Relaxed surfaces of CdMnTeO6 (P312)

Miller indices refer to the conventional cell with roughly a = 5.1 Å, c = 4.7 Å. A slab's termination, or an adsorbate's site, needn't be the most stable one. Unless it was free, the lattice is the bulk crystal's, which may come from another functional.

A (0001) slab with H2O added as an adsorbate (8 Cd, 2 H, 8 Mn, 49 O and 8 Te atoms, net moment 24 μB), relaxed in r2SCAN+U with the first 22 atoms held:
75
Lattice="5.0531 8.7522 0 -5.0531 8.7522 0 0 0 24.087" pbc="T T F"
Cd 0.001 0.003 6.63
Cd -0.001 8.754 6.63
O -0.986 1.747 7.238
O -1.016 7.016 7.197
O 4.037 7.019 7.198
O -3.03 8.753 7.187
O 2.022 8.754 7.187
O -0.984 10.5 7.238
O 1.517 2.712 7.29
O -0.626 4.326 7.31
O -3.489 6.079 7.251
O 1.565 6.077 7.252
O 1.518 11.466 7.291
O -0.625 13.08 7.311
Mn 0.009 2.95 8.346
Te 0.009 5.786 8.315
Mn -2.543 7.26 8.314
Mn 2.509 7.26 8.315
Mn 0.009 11.704 8.347
Te 0.01 14.541 8.316
Te -2.541 10.262 8.369
Te 2.511 10.262 8.369
O -4.147 7.194 9.337
O 0.903 7.197 9.332
O -1.811 8.751 9.315
O 3.241 8.751 9.314
O 0.886 1.547 9.383
O -1.588 2.773 9.433
O 0.678 4.359 9.437
O -1.608 6.008 9.373
O 3.444 6.006 9.371
O 0.887 10.303 9.389
O -1.588 11.526 9.433
O 0.678 13.113 9.435
Cd -2.507 4.377 10.764
Cd -0.04 8.756 10.804
Cd 5.022 8.767 10.802
Cd -2.495 13.128 10.777
O 1.607 5.963 12.137
O 4.107 7.155 12.119
O -3.207 8.734 12.147
O 1.835 8.743 12.141
O 1.596 2.787 12.2
O -0.737 4.367 12.242
O -3.409 5.928 12.193
O -0.944 7.158 12.157
O -0.924 10.382 12.213
O 4.118 10.369 12.208
O -0.682 13.119 12.212
O 1.617 11.572 12.255
Mn 0.014 2.882 13.246
Te 0.011 5.867 13.185
Mn -2.542 7.332 13.241
Mn 2.517 7.315 13.197
Te 0.002 14.631 13.185
Te -2.547 10.176 13.261
Te 2.507 10.158 13.271
Mn 0.005 11.645 13.261
O 0.95 1.707 14.321
O 0.553 4.371 14.323
O -1.53 6.12 14.342
O 3.473 6.067 14.258
O -4.066 7.081 14.281
O 1.001 7.078 14.286
O -1.917 8.717 14.278
O 3.135 8.681 14.27
O 0.951 10.46 14.336
O -1.508 2.634 14.384
O -1.549 11.448 14.356
O 0.484 13.136 14.387
Cd 2.513 13.128 14.9
Cd -2.526 13.107 15.22
H 1.405 6.526 15.869
O 1.833 6.009 16.609
H 2.58 6.565 16.858

A (0001) slab with NH3 added as an adsorbate (8 Cd, 3 H, 8 Mn, 1 N, 48 O and 8 Te atoms, net moment 24 μB), relaxed in r2SCAN+U with the first 22 atoms held:
76
Lattice="5.0531 8.7522 0 -5.0531 8.7522 0 0 0 24.087" pbc="T T F"
Cd 0.001 0.003 6.63
Cd -0.001 8.754 6.63
O -0.986 1.747 7.238
O -1.016 7.016 7.197
O 4.037 7.019 7.198
O -3.03 8.753 7.187
O 2.022 8.754 7.187
O -0.984 10.5 7.238
O 1.517 2.712 7.29
O -0.626 4.326 7.31
O -3.489 6.079 7.251
O 1.565 6.077 7.252
O 1.518 11.466 7.291
O -0.625 13.08 7.311
Mn 0.009 2.95 8.346
Te 0.009 5.786 8.315
Mn -2.543 7.26 8.314
Mn 2.509 7.26 8.315
Mn 0.009 11.704 8.347
Te 0.01 14.541 8.316
Te -2.541 10.262 8.369
Te 2.511 10.262 8.369
O -4.146 7.193 9.338
O 0.902 7.197 9.332
O -1.812 8.751 9.316
O 3.242 8.751 9.314
O 0.886 1.546 9.383
O -1.588 2.773 9.433
O 0.677 4.359 9.438
O -1.608 6.008 9.373
O 3.444 6.006 9.371
O 0.887 10.303 9.389
O -1.589 11.526 9.433
O 0.679 13.113 9.435
Cd -2.506 4.379 10.762
Cd -0.042 8.75 10.805
Cd 5.018 8.769 10.802
Cd -2.496 13.128 10.776
O 1.603 5.965 12.128
O 4.108 7.157 12.116
O 1.834 8.749 12.136
O 1.59 2.783 12.196
O -3.407 5.912 12.216
O -0.952 7.154 12.16
O -3.213 8.725 12.15
O -0.928 10.379 12.21
O 4.116 10.373 12.21
O -0.686 13.118 12.209
O -0.75 4.37 12.26
O 1.621 11.585 12.269
Te 0.018 5.872 13.192
Mn -2.544 7.328 13.249
Mn 2.509 7.316 13.195
Te -0.012 14.633 13.188
Mn 0.014 2.883 13.251
Te -2.553 10.173 13.255
Te 2.506 10.157 13.272
Mn -0.004 11.644 13.26
O 0.95 1.704 14.323
O 0.565 4.371 14.323
O 3.457 6.066 14.254
O -4.071 7.075 14.289
O 1.003 7.089 14.277
O -1.922 8.719 14.281
O 3.132 8.68 14.269
O 0.947 10.46 14.336
O -1.558 11.445 14.349
O -1.505 2.625 14.396
O -1.52 6.132 14.362
O 0.455 13.134 14.397
Cd 2.5 13.129 14.81
Cd -2.509 13.091 15.254
H 1.538 6.522 16.134
N 2.041 5.903 16.783
H 2.86 6.408 17.101
H 1.448 5.714 17.582

A (0001) slab with NH3 added as an adsorbate (8 Cd, 3 H, 8 Mn, 1 N, 48 O and 8 Te atoms, net moment 24 μB), relaxed in r2SCAN+U with the first 22 atoms held:
76
Lattice="5.0531 8.7522 0 -5.0531 8.7522 0 0 0 24.087" pbc="T T F"
Cd 0.001 0.003 6.63
Cd -0.001 8.754 6.63
O -0.986 1.747 7.238
O -1.016 7.016 7.197
O 4.037 7.019 7.198
O -3.03 8.753 7.187
O 2.022 8.754 7.187
O -0.984 10.5 7.238
O 1.517 2.712 7.29
O -0.626 4.326 7.31
O -3.489 6.079 7.251
O 1.565 6.077 7.252
O 1.518 11.466 7.291
O -0.625 13.08 7.311
Mn 0.009 2.95 8.346
Te 0.009 5.786 8.315
Mn -2.543 7.26 8.314
Mn 2.509 7.26 8.315
Mn 0.009 11.704 8.347
Te 0.01 14.541 8.316
Te -2.541 10.262 8.369
Te 2.511 10.262 8.369
O -4.146 7.193 9.338
O 0.903 7.197 9.332
O -1.812 8.751 9.316
O 3.242 8.751 9.314
O 0.886 1.547 9.383
O -1.587 2.773 9.433
O 0.677 4.359 9.438
O -1.608 6.008 9.374
O 3.444 6.006 9.371
O 0.887 10.303 9.389
O -1.589 11.526 9.433
O 0.679 13.113 9.435
Cd -2.504 4.379 10.762
Cd -0.041 8.751 10.804
Cd 5.021 8.77 10.801
Cd -2.495 13.128 10.776
O 1.606 5.964 12.127
O 4.112 7.157 12.113
O -3.208 8.727 12.15
O 1.836 8.748 12.135
O -0.935 1.62 12.21
O 1.592 2.783 12.196
O -3.402 5.916 12.211
O -0.948 7.155 12.161
O -0.925 10.38 12.21
O -0.678 13.118 12.206
O -0.746 4.37 12.26
O 1.623 11.582 12.267
Te 0.02 5.871 13.192
Mn -2.54 7.33 13.247
Mn 2.513 7.314 13.192
Te -0.005 14.633 13.184
Mn 0.017 2.883 13.25
Te -2.549 10.175 13.256
Te 2.508 10.156 13.272
Mn 0 11.645 13.259
O 3.463 6.064 14.248
O 0.953 1.704 14.323
O 0.567 4.371 14.324
O -4.068 7.077 14.287
O 1.008 7.086 14.276
O -1.919 8.721 14.282
O 3.135 8.678 14.268
O 0.949 10.461 14.336
O -1.556 11.45 14.348
O -1.503 2.624 14.395
O -1.517 6.131 14.36
O 0.463 13.136 14.394
Cd 2.506 13.128 14.816
Cd -2.512 13.096 15.257
H 1.529 6.532 16.134
N 2.097 5.948 16.763
H 2.939 6.482 16.947
H 1.599 5.81 17.632

A (0001) slab (8 Cd, 8 Mn, 48 O and 8 Te atoms, net moment 24 μB), relaxed in r2SCAN+U with the first 22 atoms held:
72
Lattice="5.0531 8.7522 0 -5.0531 8.7522 0 0 0 24.087" pbc="T T F"
Cd 0.001 0.003 6.63
Cd -0.001 8.754 6.63
O -0.986 1.747 7.238
O -1.016 7.016 7.197
O 4.037 7.019 7.198
O -3.03 8.753 7.187
O 2.022 8.754 7.187
O -0.984 10.5 7.238
O 1.517 2.712 7.29
O -0.626 4.326 7.31
O -3.489 6.079 7.251
O 1.565 6.077 7.252
O 1.518 11.466 7.291
O -0.625 13.08 7.311
Mn 0.009 2.95 8.346
Te 0.009 5.786 8.315
Mn -2.543 7.26 8.314
Mn 2.509 7.26 8.315
Mn 0.009 11.704 8.347
Te 0.01 14.541 8.316
Te -2.541 10.262 8.369
Te 2.511 10.262 8.369
O -4.147 7.195 9.336
O 0.905 7.194 9.335
O -1.81 8.751 9.314
O 3.241 8.751 9.314
O 0.887 1.547 9.386
O -1.588 2.773 9.432
O 0.677 4.359 9.437
O -1.608 6.008 9.372
O 3.445 6.008 9.372
O 0.886 10.301 9.387
O -1.589 11.527 9.432
O 0.677 13.113 9.438
Cd -2.496 4.38 10.768
Cd -0.038 8.755 10.803
Cd 5.014 8.757 10.803
Cd -2.496 13.132 10.767
O -0.947 7.149 12.137
O 4.106 7.149 12.138
O -3.211 8.736 12.131
O 1.841 8.736 12.132
O -0.926 1.631 12.197
O 1.613 2.818 12.234
O 1.631 5.924 12.183
O -0.927 10.384 12.197
O 1.614 11.569 12.234
O 1.631 14.676 12.182
O -0.724 4.374 12.256
O -0.724 13.126 12.255
Te 0.007 5.885 13.201
Mn -2.544 7.326 13.222
Mn 2.509 7.326 13.224
Te 0.007 14.637 13.201
Mn 0.009 2.884 13.255
Te -2.544 10.163 13.254
Te 2.51 10.163 13.254
Mn 0.009 11.635 13.254
O 0.955 1.703 14.319
O -1.55 6.122 14.331
O 3.503 6.123 14.332
O -4.052 7.088 14.279
O 1 7.088 14.28
O -1.91 8.702 14.259
O 3.144 8.703 14.259
O 0.954 10.454 14.318
O -1.519 2.642 14.372
O 0.496 4.378 14.383
O -1.519 11.394 14.372
O 0.495 13.13 14.383
Cd 2.518 4.378 14.941
Cd 2.517 13.13 14.941
